Relaxed crystal structures

BiMnO3 (P4mm), relaxed in r2SCAN+rVV10:
{"group": "P4mm", "cell": {"a": 3.881, "c": 4.003}, "sites": [["Bi", "1a", 0, 0, 0], ["Mn", "1b", 0.5, 0.5, 0.5988], ["O", "1b", 0.5, 0.5, 0.1196], ["O", "2c", 0.5, 0, 0.6587]]}

MnBi2 (I4/mcm), relaxed in r2SCAN+rVV10:
{"group": "I4/mcm", "cell": {"a": 6.92, "c": 6.195}, "sites": [["Mn", "4a", 0, 0, 0.25], ["Bi", "8h", 0.1641, 0.6641, 0]]}

BaBi2O4 (I4/mmm), relaxed in r2SCAN+rVV10:
{"group": "I4/mmm", "cell": {"a": 4.022, "c": 15.898}, "sites": [["Ba", "2a", 0, 0, 0], ["Bi", "4e", 0, 0, 0.33], ["O", "8g", 0, 0.5, 0.1142]]}

MnBi (P4/nmm), relaxed in r2SCAN+rVV10:
{"group": "P4/nmm", "origin": 2, "cell": {"a": 4.392, "c": 5.89}, "sites": [["Mn", "2a", 0.75, 0.25, 0], ["Bi", "2c", 0.25, 0.25, 0.3033]]}

Bi2MnO6 (P-31m), relaxed in r2SCAN+rVV10:
{"group": "P-31m", "cell": {"a": 5.456, "c": 4.317}, "sites": [["Mn", "1a", 0, 0, 0], ["Bi", "2d", "1/3", "2/3", 0.5], ["O", "6k", 0.3067, 0, 0.2327]]}
